Relaxed structures: In0.6875Ga0.3125As/AlSb on GaSb(110)

Each layer is strained to the substrate's lattice, and an alloy is one quasirandom cell.

Bulk In0.6875Ga0.3125As, strained in its (110) plane (16 As, 5 Ga and 11 In atoms), relaxed in r2SCAN+rVV10:
32
Lattice="8.6394 0 0 0 12.218 0 0 0 8.2832" pbc="T T T"
As 2.171 10.592 0.942
As 2.147 4.627 1.038
As 6.492 4.596 1.029
In 4.339 6.164 1.014
In 8.621 6.162 1.013
As 6.467 10.511 1.039
In 4.337 12.11 1.019
In 8.621 12.112 1.02
As 4.317 1.491 3.107
In 2.16 3.038 3.147
As 8.54 7.738 3.106
In 2.16 9.134 3.139
Ga 6.487 9.143 3.144
As 0 1.427 3.211
In 6.478 3.029 3.15
As 4.42 7.684 3.202
As 2.262 4.747 5.176
As 6.377 4.718 5.191
Ga 4.34 6.199 5.193
In 8.622 6.165 5.198
As 6.574 10.624 5.178
In 4.335 12.115 5.194
Ga 8.626 12.135 5.195
As 2.063 10.705 5.261
As 8.628 1.454 7.146
As 4.319 7.766 7.147
As 4.325 1.519 7.248
In 2.158 3.046 7.208
In 6.478 3.032 7.209
As 0.004 7.82 7.245
Ga 2.151 9.169 7.207
Ga 6.489 9.153 7.214

A superlattice of the two layers (32 Al, 32 As, 10 Ga, 22 In and 32 Sb atoms), relaxed in r2SCAN:
128
Lattice="8.6394 0 0 0 12.218 0 0 0 34.105" pbc="T T T"
As 2.153 4.501 0.999
As 6.482 4.457 0.972
In 8.614 6.017 1.007
As 2.162 10.586 0.978
In 4.341 12.082 1.016
In 4.341 6.019 1.092
As 6.474 10.5 1.114
In 8.618 12.086 1.102
As 4.317 1.406 3.138
In 2.162 2.943 3.143
In 6.476 2.933 3.14
As 8.541 7.632 3.086
In 2.158 9.044 3.127
As 4.421 7.595 3.231
Ga 6.493 9.053 3.162
As 0.001 1.362 3.289
As 6.378 4.634 5.179
As 2.265 4.663 5.167
Ga 4.341 6.12 5.227
In 8.625 6.083 5.206
As 6.578 10.527 5.202
In 4.335 12.015 5.217
Ga 8.63 12.04 5.243
As 2.062 10.599 5.271
As 8.631 1.366 7.185
In 6.479 2.945 7.205
In 2.162 2.959 7.207
As 4.321 7.674 7.187
Ga 2.148 9.076 7.229
Ga 6.494 9.063 7.237
As 4.327 1.424 7.273
As 0.003 7.721 7.273
As 2.172 10.503 9.248
As 2.152 4.531 9.33
As 6.493 4.497 9.324
In 4.343 6.069 9.335
In 8.623 6.066 9.336
As 6.472 10.425 9.336
In 4.339 12.025 9.344
In 8.625 12.027 9.345
As 4.319 1.393 11.45
In 2.164 2.947 11.445
As 8.543 7.633 11.445
In 2.162 9.037 11.439
Ga 6.494 9.049 11.427
As 0.004 1.34 11.536
In 6.479 2.937 11.454
As 4.425 7.59 11.525
As 6.578 10.531 13.446
As 6.377 4.618 13.502
As 2.266 4.659 13.47
Ga 4.344 6.106 13.524
Ga 8.63 12.039 13.517
In 8.621 6.067 13.558
As 2.065 10.605 13.565
In 4.339 12.019 13.55
As 8.635 1.382 15.464
In 2.16 2.966 15.503
In 6.479 2.956 15.541
As 4.32 7.681 15.485
Ga 2.147 9.084 15.519
Ga 6.492 9.079 15.471
As 4.321 1.435 15.616
As 0 7.724 15.627
Al 0.001 0.052 17.537
Al 4.317 6.28 17.542
Al 4.318 0.053 17.621
Al 0.001 6.286 17.624
Sb 2.163 10.708 17.636
Sb 6.474 10.709 17.597
Sb 2.154 4.726 17.697
Sb 6.484 4.734 17.713
Sb 4.319 1.602 19.805
Sb 8.637 1.592 19.751
Al 2.156 3.155 19.844
Sb 4.318 7.716 19.804
Al 6.476 9.262 19.84
Al 6.481 3.156 19.851
Sb 8.638 7.728 19.859
Al 2.161 9.26 19.865
Al 4.32 0.113 22.014
Al 8.637 0.111 21.983
Sb 2.157 4.649 22.046
Al 4.319 6.192 21.997
Al 8.637 6.192 22.027
Sb 2.16 10.791 22.036
Sb 6.476 10.786 22.025
Sb 6.479 4.649 22.05
Sb 4.319 1.609 24.214
Sb 8.637 1.603 24.198
Al 2.157 3.146 24.241
Al 6.479 3.145 24.241
Sb 4.318 7.715 24.19
Sb 8.638 7.721 24.204
Al 2.159 9.261 24.218
Al 6.477 9.262 24.219
Al 4.319 0.087 26.393
Al 8.636 0.087 26.392
Sb 2.157 4.666 26.427
Sb 6.479 4.667 26.423
Al 4.319 6.209 26.391
Al 8.637 6.209 26.392
Sb 2.159 10.766 26.416
Sb 6.477 10.762 26.428
Sb 4.319 1.608 28.572
Sb 8.636 1.602 28.586
Al 2.157 3.146 28.619
Al 6.479 3.148 28.612
Sb 4.318 7.718 28.587
Sb 8.637 7.724 28.573
Al 2.159 9.26 28.616
Al 6.477 9.263 28.643
Al 0 6.198 30.742
Al 4.318 0.095 30.754
Al 8.638 0.094 30.782
Sb 2.156 4.649 30.824
Sb 6.48 4.658 30.808
Al 4.316 6.197 30.771
Sb 2.16 10.77 30.814
Sb 6.476 10.769 30.859
Sb 4.32 1.616 32.924
Sb 8.638 7.733 32.899
Sb 8.636 1.603 32.974
Al 6.48 3.147 33.013
Sb 4.318 7.72 32.95
Al 2.16 9.262 33.024
Al 2.156 3.157 33.05
Al 6.477 9.254 33.084
